Relaxed point defects in Sr2PdO3 (Pmm2)

Each is one defect in a periodic cell, named by the atoms that it adds and removes. Nearby atoms may have rearranged, and its site needn't be the most stable one. Unless it was free, the lattice is the bulk crystal's, which may come from another functional.

One interstitial Pd atom (O48Pd17Sr32, charge +2), loosely relaxed in r2SCAN+rVV10:
97
Lattice="-7.8978 0 7.0368 -7.8978 0 -7.0368 0 -12.9833 0" pbc="T T T"
Pd -7.888 -12.007 -5.374
Sr -9.864 -3.917 -5.278
O -7.899 -12.962 -3.578
O -7.889 -4.047 -3.578
Pd -7.892 -2.041 -3.565
O -7.893 -8.911 -3.492
Sr -11.816 -6.485 -3.54
Sr -7.896 -6.482 -3.526
O -9.882 -1.948 -3.426
O -5.903 -1.939 -3.433
Pd -7.893 -10.878 -3.254
O -9.878 -11.006 -3.191
O -5.908 -11.006 -3.193
Sr -13.76 -8.977 -1.791
Sr -2.024 -8.975 -1.789
O -9.868 -6.464 -1.781
O -5.918 -6.464 -1.786
Sr -9.861 -3.93 -1.764
Sr -5.92 -3.93 -1.763
Sr -9.902 -8.986 -1.703
Sr -5.884 -8.987 -1.702
Sr -13.817 -3.949 -1.746
Sr -1.968 -3.946 -1.746
Sr -9.887 -0.047 -1.749
Sr -5.896 -0.045 -1.749
Pd -11.828 -10.918 -0.158
Pd -7.892 -10.919 -0.153
Pd -3.954 -10.919 -0.158
Pd -11.818 -2.073 -0.155
Pd -3.963 -2.073 -0.154
O -7.891 -12.976 -0.113
O -7.891 -4.075 -0.061
Pd -7.89 -2.061 -0.124
O -11.773 -0.002 -0.125
O -4.012 -0.002 -0.121
O -13.821 -10.987 0.016
O -1.962 -10.989 0.022
O -11.855 -8.9 -0.036
O -7.894 -8.902 -0.047
O -3.93 -8.9 -0.037
Sr -15.785 -6.486 -0.008
Sr -11.844 -6.477 0.011
Sr -7.887 -6.479 0.008
Sr -3.951 -6.478 0.01
O -11.832 -4.08 -0.05
O -3.95 -4.08 -0.048
O -13.803 -2.017 0.117
O -1.978 -2.014 0.119
O -9.864 -10.952 0.198
O -5.919 -10.952 0.193
O -9.858 -2.008 0.166
O -5.923 -2.007 0.164
Sr -9.784 -12.977 1.741
Sr -5.997 -12.976 1.741
O -13.841 -6.521 1.734
O -9.874 -6.491 1.738
O -5.912 -6.49 1.743
O -1.944 -6.518 1.727
Sr -13.37 -0.162 1.729
Sr -2.415 -0.166 1.733
Sr -13.811 -9.108 1.758
Sr -9.868 -9.051 1.789
Sr -5.917 -9.05 1.785
Sr -1.975 -9.105 1.759
Sr -13.817 -3.921 1.754
Sr -9.859 -3.926 1.769
Sr -5.925 -3.925 1.769
Pd -7.893 -2.068 3.442
O -7.892 -12.979 3.454
Pd -11.847 -10.922 3.479
Pd -7.894 -10.921 3.488
Pd -3.937 -10.921 3.48
O -11.882 -8.907 3.475
O -7.893 -8.904 3.48
O -3.905 -8.906 3.474
Sr -11.86 -6.485 3.498
Sr -7.895 -6.493 3.5
O -11.853 -4.085 3.47
O -7.893 -4.084 3.47
O -3.933 -4.085 3.469
Pd -11.811 -2.08 3.479
Pd -3.974 -2.08 3.478
O -11.693 -0.003 3.469
O -4.088 -0.003 3.473
O -9.874 -10.912 3.695
O -5.912 -10.914 3.685
O -9.851 -2.05 3.721
O -5.934 -2.052 3.719
O -5.909 -6.473 5.249
Sr -9.904 -0.018 5.233
Sr -5.88 -0.018 5.231
O -9.876 -6.47 5.254
Pd -7.892 -10.876 6.594
O -7.89 -12.971 6.896
O -7.893 -8.908 6.902
Pd -7.891 -2.044 6.917
O -7.893 -4.058 7.008

One interstitial Pd atom (O48Pd17Sr32, charge +1, atomic moments summing to 1 μB), loosely relaxed in r2SCAN+rVV10:
97
Lattice="-7.8978 0 7.0368 -7.8978 0 -7.0368 0 -12.9833 0" pbc="T T T"
Sr -7.893 -6.476 -7.009
Pd -7.891 -12.972 -5.362
Sr -9.869 -9.085 -5.27
Sr -5.916 -9.085 -5.271
Sr -9.868 -3.87 -5.264
Sr -5.916 -3.869 -5.263
Pd -7.892 -10.944 -3.594
O -7.892 -8.925 -3.569
Sr -11.828 -6.488 -3.52
Sr -7.894 -6.498 -3.539
Sr -3.954 -6.489 -3.523
O -7.892 -4.098 -3.53
Pd -7.892 -2.092 -3.523
O -9.885 -1.895 -3.468
O -5.899 -1.891 -3.471
O -9.882 -10.993 -3.356
O -5.901 -10.997 -3.36
O -7.893 -12.975 -3.313
Sr -9.862 -12.976 -1.783
Sr -5.922 -12.976 -1.784
Sr -9.87 -9.033 -1.75
Sr -5.916 -9.035 -1.751
O -9.863 -6.476 -1.782
O -5.921 -6.477 -1.785
Sr -9.86 -3.921 -1.763
Sr -5.924 -3.921 -1.762
Sr -13.825 -9.006 -1.736
Sr -1.96 -9.006 -1.735
Sr -1.965 -3.95 -1.724
Sr -13.819 -3.95 -1.724
O -11.715 -12.972 -0.179
O -4.07 -12.972 -0.178
Pd -11.823 -10.901 -0.153
Pd -3.96 -10.902 -0.152
Pd -11.818 -2.056 -0.158
Pd -3.965 -2.055 -0.157
O -7.891 -12.974 -0.082
Pd -7.891 -10.911 -0.136
O -7.892 -8.891 -0.066
O -7.892 -4.076 -0.056
Pd -7.891 -2.056 -0.132
O -11.851 -8.889 -0.046
O -3.934 -8.889 -0.047
Sr -11.84 -6.481 0.002
Sr -7.889 -6.484 -0.003
Sr -3.948 -6.481 0.002
O -11.843 -4.069 -0.042
O -3.941 -4.069 -0.043
O -13.801 -11.017 0.133
O -1.982 -11.019 0.134
O -13.797 -1.948 0.133
O -1.985 -1.948 0.132
O -9.858 -10.928 0.168
O -5.924 -10.927 0.167
O -9.858 -2.033 0.171
O -5.925 -2.033 0.173
Sr -9.754 -12.972 1.711
Sr -6.028 -12.972 1.712
O -13.815 -6.478 1.743
O -9.874 -6.475 1.738
O -5.911 -6.476 1.742
O -1.971 -6.478 1.742
Sr -13.211 -0.001 1.705
Sr -2.572 -0.003 1.704
Sr -9.865 -9.032 1.78
Sr -5.921 -9.033 1.779
Sr -9.866 -3.921 1.784
Sr -5.919 -3.921 1.783
O -7.892 -12.973 3.393
Pd -7.892 -10.909 3.433
Pd -7.892 -2.053 3.441
O -11.632 -12.981 3.487
O -4.149 -12.98 3.488
Pd -11.811 -10.916 3.474
Pd -3.972 -10.915 3.474
O -11.857 -8.901 3.473
O -7.893 -8.889 3.473
O -3.929 -8.9 3.472
Sr -7.895 -6.485 3.511
O -11.86 -4.077 3.492
O -7.893 -4.074 3.484
O -3.926 -4.076 3.491
Pd -11.809 -2.069 3.501
Pd -3.976 -2.068 3.501
O -9.851 -10.887 3.72
O -5.933 -10.886 3.718
O -9.846 -2.078 3.737
O -5.938 -2.077 3.738
Sr -9.885 -12.966 5.244
Sr -5.897 -12.966 5.244
O -9.86 -6.474 5.262
O -5.927 -6.474 5.261
O -7.891 -12.976 6.655
Pd -7.891 -10.898 6.906
Pd -7.891 -2.023 6.917
O -7.893 -8.882 7.005
O -7.892 -4.04 7.026

O in place of one Sr atom (O49Pd16Sr31, charge -2), loosely relaxed in r2SCAN+rVV10:
96
Lattice="-7.8978 0 7.0368 -7.8978 0 -7.0368 0 -12.9833 0" pbc="T T T"
Sr -9.783 -8.976 -5.316
Sr -9.782 -4.008 -5.315
O -10.25 -6.492 -4.91
Sr -7.826 -6.493 -3.758
O -7.921 -0.001 -3.771
Pd -7.876 -10.926 -3.635
O -7.86 -8.896 -3.563
O -7.86 -4.089 -3.561
Pd -7.876 -2.059 -3.636
Sr -3.962 -6.493 -3.52
O -5.903 -11.024 -3.362
O -9.853 -10.927 -3.378
O -9.853 -2.059 -3.377
O -5.903 -1.961 -3.364
Sr -9.848 -0.001 -1.907
Sr -9.868 -9.016 -1.756
Sr -5.894 -9.045 -1.769
O -13.718 -6.492 -1.818
O -5.918 -6.49 -1.763
Sr -9.87 -3.967 -1.756
Sr -5.893 -3.936 -1.771
Sr -5.906 -0.002 -1.803
Sr -13.866 -9.012 -1.701
Sr -1.887 -8.951 -1.664
O -9.858 -6.491 -1.715
Sr -13.865 -3.972 -1.701
Sr -1.886 -4.034 -1.663
O -11.745 -0.001 -0.275
O -7.922 -0.002 -0.266
O -3.915 -0.002 -0.257
Pd -11.825 -10.935 -0.113
Pd -7.878 -10.93 -0.115
Pd -3.922 -10.929 -0.101
Pd -11.824 -2.05 -0.112
Pd -7.878 -2.058 -0.116
Pd -3.922 -2.058 -0.102
O -15.739 -8.98 -0.015
O -11.853 -8.909 -0.037
O -7.861 -8.911 -0.043
O -3.935 -8.9 -0.026
Sr -11.88 -6.493 0.027
Sr -7.876 -6.498 -0.005
Sr -3.883 -6.496 -0.007
O -11.852 -4.076 -0.036
O -7.861 -4.079 -0.043
O -3.935 -4.088 -0.025
O -15.737 -4.005 -0.014
O -13.791 -11.041 0.167
O -5.904 -10.988 0.161
O -9.849 -10.899 0.166
O -1.956 -10.924 0.189
O -9.848 -2.087 0.167
O -1.956 -2.061 0.19
O -5.904 -2 0.161
O -13.791 -1.944 0.166
O -1.358 -6.489 1.014
Sr -9.855 -0.001 1.609
Sr -1.957 -0.001 1.637
Sr -13.837 -9.005 1.709
O -9.828 -6.491 1.724
Sr -13.836 -3.98 1.711
Sr -13.789 -0.001 1.731
Sr -5.905 -0.002 1.705
Sr -9.86 -9.024 1.806
Sr -5.907 -9.041 1.78
O -13.632 -6.493 1.849
O -5.932 -6.489 1.756
Sr -9.861 -3.959 1.807
Sr -5.906 -3.939 1.781
O -7.937 -0.002 3.22
O -3.904 -0.001 3.247
O -11.753 -0.001 3.253
Pd -11.823 -10.929 3.412
Pd -7.888 -10.934 3.423
Pd -3.937 -10.927 3.404
Pd -11.823 -2.056 3.411
Pd -7.888 -2.052 3.423
Pd -3.937 -2.059 3.404
O -11.866 -8.92 3.475
O -7.866 -8.903 3.497
O -3.954 -8.915 3.49
O -11.865 -4.066 3.476
O -7.866 -4.084 3.497
O -3.954 -4.071 3.489
Sr -4.08 -6.494 3.634
O -5.91 -10.979 3.705
O -9.856 -10.866 3.737
Sr -7.9 -6.495 3.719
O -9.856 -2.12 3.738
O -5.911 -2.006 3.705
O -10.034 -6.492 5.077
Sr -9.868 -0.001 5.149
Sr -5.896 -0.002 5.237
O -7.942 -0.001 6.709
Pd -7.873 -10.964 6.935
Pd -7.873 -2.022 6.935

O in place of one Pd atom (O49Pd15Sr32, charge -2), loosely relaxed in r2SCAN+rVV10:
96
Lattice="-7.8978 0 7.0368 -7.8978 0 -7.0368 0 -12.9833 0" pbc="T T T"
Sr -7.888 -6.552 -6.936
Sr -9.788 -12.92 -5.308
Sr -6.011 -12.938 -5.256
Sr -9.874 -3.92 -5.226
Sr -5.928 -3.911 -5.239
O -7.86 -8.715 -4.256
O -7.911 -0.121 -3.711
Pd -7.904 -2.084 -3.62
O -5.919 -10.973 -3.517
O -9.889 -10.942 -3.521
O -3.948 -8.921 -3.512
Sr -11.832 -6.501 -3.489
Sr -7.895 -6.469 -3.492
Sr -3.996 -6.504 -3.492
O -7.895 -4.124 -3.52
O -3.956 -4.092 -3.519
O -9.882 -2.068 -3.332
O -5.922 -2.023 -3.342
O -7.936 -8.731 -2.777
Sr -9.78 -12.905 -1.972
Sr -6.03 -12.912 -1.919
Sr -5.863 -9.166 -1.755
Sr -9.976 -9.157 -1.726
Sr -1.98 -9.08 -1.733
O -9.959 -6.471 -1.719
O -5.86 -6.474 -1.724
Sr -1.979 -3.961 -1.697
Sr -13.824 -3.945 -1.72
Sr -9.879 -3.936 -1.707
Sr -5.927 -3.928 -1.721
O -4.031 -0.017 -0.351
O -11.717 -0.023 -0.349
O -7.932 -0.021 -0.259
Pd -11.848 -10.986 -0.102
Pd -3.957 -10.976 -0.1
Pd -7.905 -2.066 -0.078
Pd -11.846 -2.047 -0.083
Pd -3.955 -2.044 -0.087
Pd -7.905 -10.958 -0.033
O -11.88 -8.945 -0.017
O -3.953 -8.938 -0.01
Sr -7.904 -6.552 -0.03
Sr -11.865 -6.508 0.027
Sr -3.947 -6.508 0.023
O -11.881 -4.082 0.001
O -7.894 -4.11 -0.007
O -3.943 -4.082 0.001
O -13.825 -11.1 0.081
O -1.974 -11.005 0.093
O -7.894 -8.947 0.09
O -5.928 -10.992 0.183
O -9.88 -10.939 0.193
O -9.875 -2.129 0.217
O -5.931 -2.079 0.206
O -13.825 -1.957 0.171
O -1.981 -2.01 0.191
Sr -9.888 -0.023 1.634
Sr -13.731 -9.195 1.746
O -13.753 -6.444 1.745
Sr -5.922 -0.021 1.692
Sr -2.043 -9.158 1.778
Sr -9.865 -9.092 1.825
Sr -5.931 -9.104 1.8
O -9.869 -6.529 1.772
O -5.933 -6.527 1.76
O -2.049 -6.456 1.757
Sr -9.873 -3.978 1.82
Sr -5.932 -3.963 1.801
O -11.818 -0.026 3.233
O -7.953 -0.036 3.226
O -3.924 -0.023 3.226
Pd -11.851 -2.059 3.438
Pd -7.906 -2.069 3.436
Pd -3.951 -2.055 3.435
Pd -11.862 -10.966 3.469
Pd -7.9 -10.975 3.457
Pd -3.945 -10.962 3.463
O -7.88 -8.935 3.517
O -3.983 -8.919 3.526
Sr -7.89 -6.521 3.545
O -7.89 -4.106 3.519
O -3.97 -4.089 3.515
O -5.944 -11.061 3.67
O -9.86 -10.95 3.683
O -9.875 -2.097 3.714
O -5.931 -2.034 3.694
Sr -9.902 -0.017 5.175
Sr -5.906 -0.034 5.23
Sr -5.929 -9.107 5.274
O -9.858 -6.513 5.283
O -5.945 -6.514 5.287
O -7.946 -0.026 6.768
Pd -7.897 -10.967 6.871
O -7.878 -8.949 6.919
Pd -7.904 -2.062 6.943
O -7.891 -4.103 7.031

O in place of one Pd atom (O49Pd15Sr32, charge -3, atomic moments summing to 0.9 μB), loosely relaxed in r2SCAN+rVV10:
96
Lattice="-7.8978 0 7.0368 -7.8978 0 -7.0368 0 -12.9833 0" pbc="T T T"
Sr -7.898 -6.503 -6.969
O -7.898 -4.049 -7.014
Sr -9.682 -12.769 -5.263
Sr -6.111 -12.77 -5.266
O -7.894 -11.022 -5.319
O -9.856 -6.454 -5.265
O -5.945 -6.447 -5.266
Sr -9.856 -3.88 -5.2
Sr -5.938 -3.875 -5.202
Sr -9.639 -9.28 -5.135
Sr -6.153 -9.276 -5.139
Pd -7.897 -2.095 -3.561
O -7.897 -0.156 -3.567
Pd -11.817 -10.945 -3.481
Pd -3.978 -10.949 -3.495
O -11.798 -8.909 -3.473
O -4.001 -8.912 -3.475
Sr -11.762 -6.51 -3.468
Sr -4.039 -6.516 -3.472
Sr -7.899 -6.441 -3.482
O -11.837 -4.086 -3.48
O -7.896 -4.121 -3.482
O -3.961 -4.089 -3.479
O -5.902 -10.984 -3.356
O -7.899 -8.701 -3.371
O -9.892 -10.98 -3.348
O -9.868 -2.091 -3.262
O -5.927 -2.089 -3.26
Sr -9.769 -12.938 -1.884
Sr -6.028 -12.936 -1.882
Sr -13.762 -9.057 -1.76
Sr -9.764 -9.098 -1.772
Sr -6.033 -9.098 -1.778
Sr -2.036 -9.054 -1.75
O -13.816 -6.462 -1.732
O -9.904 -6.456 -1.676
O -5.892 -6.455 -1.68
O -1.98 -6.461 -1.738
Sr -13.809 -3.908 -1.688
Sr -9.87 -3.932 -1.651
Sr -1.988 -3.909 -1.682
Sr -5.926 -3.933 -1.648
O -11.738 -0.004 -0.312
O -4.058 -0.001 -0.312
O -7.902 0 -0.183
O -13.787 -11 -0.102
O -2.009 -10.995 -0.084
Pd -11.81 -10.936 -0.141
Pd -3.984 -10.934 -0.145
Pd -11.858 -2.022 -0.054
Pd -3.938 -2.019 -0.053
Pd -7.9 -10.936 0.009
O -11.837 -8.915 -0.016
O -3.963 -8.911 -0.016
Sr -7.893 -6.496 0.041
O -11.892 -4.071 0.042
O -3.904 -4.066 0.045
Pd -7.898 -2.043 -0.004
O -7.898 -8.909 0.077
Sr -11.882 -6.522 0.07
Sr -3.918 -6.515 0.065
O -7.899 -4.082 0.061
O -5.938 -10.96 0.234
O -9.879 -2.099 0.24
O -5.917 -2.096 0.238
O -13.829 -1.92 0.227
O -1.967 -1.918 0.235
O -9.86 -10.954 0.253
Sr -9.915 -12.979 1.691
Sr -5.883 -12.974 1.693
Sr -9.928 -9.084 1.825
Sr -5.869 -9.091 1.817
O -9.877 -6.496 1.812
O -5.914 -6.5 1.81
Sr -9.893 -3.94 1.859
Sr -5.904 -3.943 1.857
O -11.889 -0.01 3.246
O -7.907 -0.004 3.217
O -3.901 -0.007 3.249
O -5.933 -10.994 3.541
Pd -7.899 -10.943 3.511
O -7.894 -8.907 3.524
Pd -11.873 -2.04 3.468
Pd -7.899 -2.029 3.467
Pd -3.923 -2.037 3.468
O -9.862 -10.967 3.587
Sr -7.891 -6.504 3.575
O -7.898 -4.079 3.557
O -9.881 -2.049 3.703
O -5.916 -2.044 3.697
Sr -9.956 -12.967 5.184
Sr -5.84 -12.969 5.182
O -7.899 -12.975 6.561
Pd -7.899 -10.93 6.684
O -7.897 -8.907 6.863
Pd -7.899 -2.008 6.933

Sr in place of one O atom (O47Pd16Sr33, charge +2), loosely relaxed in r2SCAN+rVV10:
96
Lattice="-7.8978 0 7.0368 -7.8978 0 -7.0368 0 -12.9833 0" pbc="T T T"
Sr -7.898 -6.492 -6.998
O -7.894 0 -6.699
O -7.898 -8.649 -3.856
O -7.901 -4.329 -3.821
Pd -11.8 -10.952 -3.557
Pd -3.992 -10.953 -3.557
O -11.762 -8.927 -3.559
O -4.03 -8.928 -3.56
O -11.762 -4.054 -3.559
O -4.031 -4.055 -3.559
Pd -3.991 -2.031 -3.557
O -5.972 -11.261 -3.451
Pd -7.897 -10.579 -3.499
Pd -7.896 -2.391 -3.514
O -9.822 -1.722 -3.452
O -9.821 -11.261 -3.45
Sr -7.892 -6.492 -3.39
O -5.971 -1.722 -3.45
Sr -7.895 -12.978 -3.25
Sr -9.916 -9.026 -1.758
Sr -5.875 -9.026 -1.758
O -9.879 -6.495 -1.751
Sr -9.909 -3.96 -1.76
Sr -5.881 -3.959 -1.759
O -5.912 -6.494 -1.747
Sr -10.3 -0.001 -1.579
Sr -5.492 -0.001 -1.577
O -7.897 0 -0.817
Pd -7.896 -10.976 -0.25
Pd -7.896 -2.006 -0.247
Pd -11.831 -10.91 -0.066
Pd -3.961 -10.91 -0.066
O -11.795 -8.908 -0.068
O -7.896 -8.947 -0.059
O -3.999 -8.908 -0.069
O -11.793 -4.074 -0.067
O -3.999 -4.074 -0.067
O -7.896 -4.034 -0.055
Pd -11.831 -2.074 -0.065
Pd -3.961 -2.074 -0.065
Sr -11.825 -6.489 -0.022
Sr -3.963 -6.489 -0.023
O -11.944 0 0.041
O -3.849 0 0.043
O -13.81 -10.956 0.11
O -1.982 -10.957 0.111
Sr -7.898 -6.489 0.051
O -13.81 -2.031 0.113
O -1.982 -2.03 0.112
O -9.856 -11.07 0.163
O -5.937 -11.07 0.161
O -9.855 -1.913 0.163
O -5.936 -1.913 0.164
Sr -13.611 -0.001 1.639
Sr -2.18 -0.001 1.639
Sr -13.798 -9.002 1.703
Sr -1.995 -9 1.702
O -13.724 -6.492 1.672
O -5.932 -6.495 1.747
O -2.073 -6.491 1.673
Sr -13.799 -3.986 1.707
Sr -1.994 -3.987 1.704
Sr -9.859 -9.084 1.767
Sr -5.933 -9.084 1.768
O -9.861 -6.495 1.751
Sr -9.858 -3.905 1.767
Sr -5.933 -3.905 1.769
Sr -9.853 0 1.853
Sr -5.939 0.001 1.854
Pd -7.896 -10.913 3.446
Pd -7.896 -2.07 3.447
O -7.897 -8.905 3.461
Sr -11.829 -6.489 3.483
Sr -7.893 -6.49 3.541
Sr -3.966 -6.489 3.485
O -7.896 -4.078 3.463
Pd -3.903 -2.031 3.479
O -7.897 0 3.501
O -9.885 -10.943 3.636
O -5.907 -10.943 3.634
O -9.885 -2.043 3.637
O -5.907 -2.041 3.638
O -11.664 0 3.556
O -4.128 0 3.556
O -9.882 -6.494 5.244
O -5.912 -6.494 5.249
Sr -9.864 -9.055 5.271
Sr -5.927 -9.055 5.269
Sr -9.864 -3.933 5.273
Sr -5.926 -3.933 5.272
Sr -9.784 0 5.282
Sr -6.009 0 5.282
O -7.896 -8.918 6.919
O -7.896 -4.067 6.927
Pd -7.896 -10.934 6.997
Pd -7.896 -2.051 7

Sr in place of one O atom (O47Pd16Sr33, charge +4), relaxed in r2SCAN+rVV10:
96
Lattice="-7.8978 0 7.0368 -7.8978 0 -7.0368 0 -12.9833 0" pbc="T T T"
O -7.897 -8.885 -6.991
O -7.894 -4.024 -7.008
Pd -7.897 -2.009 -7.034
O -7.897 -12.962 -6.916
Pd -7.897 -10.894 -6.886
O -9.867 -6.466 -5.273
O -5.927 -6.466 -5.278
Pd -7.896 -2.481 -4.555
Pd -7.894 -10.799 -3.57
O -3.994 -4.051 -3.556
O -11.796 -4.05 -3.553
O -9.799 -1.858 -3.575
O -5.989 -1.86 -3.582
O -9.817 -11.191 -3.539
O -5.971 -11.189 -3.545
O -11.769 -8.915 -3.534
O -4.019 -8.915 -3.537
O -7.896 -8.808 -3.498
Sr -7.896 -6.406 -3.508
O -7.895 -3.901 -3.107
Sr -7.891 -1.51 -2.136
O -13.807 -6.465 -1.76
O -9.875 -6.491 -1.751
O -1.985 -6.465 -1.766
Sr -9.999 -4.005 -1.752
Sr -5.791 -4.005 -1.755
Sr -9.866 -9.036 -1.741
Sr -5.925 -9.034 -1.744
O -5.915 -6.49 -1.749
Sr -10.302 -12.781 -1.634
Sr -5.486 -12.778 -1.638
O -7.897 -12.977 -0.168
O -13.803 -1.989 -0.2
O -9.829 -1.962 -0.212
O -5.967 -1.961 -0.222
O -1.992 -1.992 -0.188
O -13.835 -10.982 -0.147
O -1.959 -10.983 -0.143
O -9.893 -10.937 -0.061
O -5.901 -10.932 -0.072
O -11.869 -8.888 0.034
O -7.897 -8.907 0.023
O -3.923 -8.889 0.036
Sr -11.828 -6.515 -0.026
Sr -7.896 -6.48 0.013
Sr -3.961 -6.516 -0.028
O -11.807 -4.062 -0.01
O -3.985 -4.064 -0.01
O -11.885 -12.96 0.131
O -3.909 -12.962 0.132
Pd -11.881 -10.878 0.147
Pd -7.896 -10.93 0.068
Pd -11.813 -2.035 0.069
Pd -3.984 -2.036 0.068
Pd -3.914 -10.879 0.15
O -7.897 -4.049 0.2
Pd -7.897 -2.035 0.428
Sr -13.619 -4.043 1.635
Sr -2.174 -4.042 1.637
Sr -13.744 -12.971 1.658
Sr -2.049 -12.972 1.659
Sr -13.83 -8.978 1.738
Sr -1.962 -8.978 1.739
Sr -9.865 -12.922 1.794
Sr -5.927 -12.921 1.792
Sr -9.858 -9.025 1.759
Sr -5.934 -9.024 1.757
O -9.885 -6.487 1.769
O -5.904 -6.489 1.766
Sr -9.88 -3.972 1.77
Sr -5.912 -3.975 1.766
Pd -11.891 -10.913 3.423
Pd -7.895 -10.896 3.436
Pd -3.896 -10.914 3.426
Pd -11.896 -2.016 3.419
O -9.886 -2.017 3.407
O -5.904 -2.014 3.384
Pd -3.892 -2.015 3.423
O -11.722 -12.966 3.549
O -7.896 -12.963 3.518
O -5.895 -10.923 3.54
O -7.897 -8.893 3.499
Sr -11.812 -6.513 3.515
Sr -7.894 -6.481 3.519
Sr -3.98 -6.513 3.518
Pd -7.894 -2.035 3.513
O -4.069 -12.965 3.552
O -9.894 -10.925 3.55
O -7.894 -4.047 3.551
Sr -9.798 -12.936 5.246
Sr -5.993 -12.932 5.243
Sr -9.88 -3.899 5.216
Sr -5.91 -3.9 5.211
Sr -9.865 -9.06 5.264
Sr -5.927 -9.059 5.261
Sr -7.898 -6.464 6.998

Sr in place of one O atom (O47Pd16Sr33, charge +1, atomic moments summing to 1 μB), loosely relaxed in r2SCAN+rVV10:
96
Lattice="-7.8978 0 7.0368 -7.8978 0 -7.0368 0 -12.9833 0" pbc="T T T"
Sr -7.896 -6.509 -6.905
O -7.894 -0.005 -6.786
O -7.959 -8.518 -4.177
O -7.854 -4.396 -3.987
Pd -7.834 -10.456 -3.61
O -11.754 -8.928 -3.573
O -4.06 -8.943 -3.577
O -4.042 -4.054 -3.574
O -11.733 -4.04 -3.57
Pd -7.932 -2.401 -3.642
Pd -11.783 -10.971 -3.545
Pd -4.011 -10.988 -3.542
Pd -11.787 -1.999 -3.544
Pd -4.001 -2.015 -3.549
O -9.788 -11.255 -3.397
O -5.984 -11.34 -3.363
O -5.986 -1.713 -3.393
O -9.818 -1.645 -3.375
Sr -7.895 -6.498 -3.28
Sr -7.899 -12.921 -3.06
Sr -9.91 -9.077 -1.791
Sr -5.861 -9.081 -1.761
Sr -9.902 -3.91 -1.779
Sr -5.898 -3.916 -1.799
O -9.878 -6.492 -1.742
O -5.917 -6.51 -1.74
Sr -10.322 -12.971 -1.528
Sr -5.471 -0.029 -1.526
O -7.897 0 -0.669
Pd -7.895 -10.964 -0.19
Pd -7.895 -2.019 -0.187
O -11.789 -8.911 -0.106
O -7.895 -8.932 -0.086
O -4.006 -8.918 -0.101
O -11.781 -4.069 -0.101
O -7.895 -4.051 -0.083
O -4.007 -4.075 -0.102
Pd -11.841 -10.91 -0.038
Pd -3.956 -10.92 -0.041
Sr -11.808 -6.487 -0.049
Sr -3.986 -6.487 -0.049
Pd -11.835 -2.072 -0.039
Pd -3.952 -2.08 -0.032
O -13.814 -10.99 0.106
O -1.978 -10.998 0.055
Sr -7.899 -6.49 0.093
O -13.813 -2.004 0.07
O -1.979 -2.004 0.108
O -9.861 -11.054 0.185
O -5.932 -11.065 0.19
O -9.858 -1.923 0.188
O -5.932 -1.934 0.192
O -11.918 0 0.156
O -3.876 -0.006 0.16
O -13.638 -6.484 1.633
O -2.16 -6.478 1.623
Sr -2.1 -12.973 1.679
Sr -13.783 -8.974 1.661
Sr -2.044 -9 1.653
Sr -13.779 -3.993 1.675
Sr -1.996 -4.009 1.683
Sr -13.691 -0.014 1.681
Sr -9.869 -9.082 1.765
Sr -5.928 -9.085 1.773
O -9.858 -6.498 1.753
O -5.94 -6.502 1.752
Sr -9.863 -3.912 1.77
Sr -5.921 -3.916 1.77
Sr -9.863 0.001 1.881
Sr -5.929 -0.001 1.884
Pd -7.896 -10.915 3.447
O -7.897 -8.901 3.434
O -7.896 -4.086 3.446
Sr -11.844 -6.493 3.467
Sr -3.943 -6.483 3.462
Pd -7.896 -2.074 3.451
O -7.897 -0.004 3.542
O -4.149 -12.978 3.632
O -9.891 -10.925 3.591
O -5.905 -10.931 3.611
Sr -7.897 -6.491 3.579
O -9.885 -2.065 3.618
O -5.903 -2.07 3.607
O -11.642 -0.01 3.63
Sr -9.871 -9.059 5.24
Sr -5.919 -9.053 5.247
O -9.9 -6.5 5.23
O -5.892 -6.497 5.227
Sr -9.873 -3.944 5.258
Sr -5.923 -3.941 5.255
Sr -9.761 -0.005 5.312
Sr -6.032 -0.003 5.314
O -7.895 -8.913 6.826
O -7.9 -4.089 6.879
Pd -7.893 -10.919 6.978
Pd -7.898 -2.076 6.996
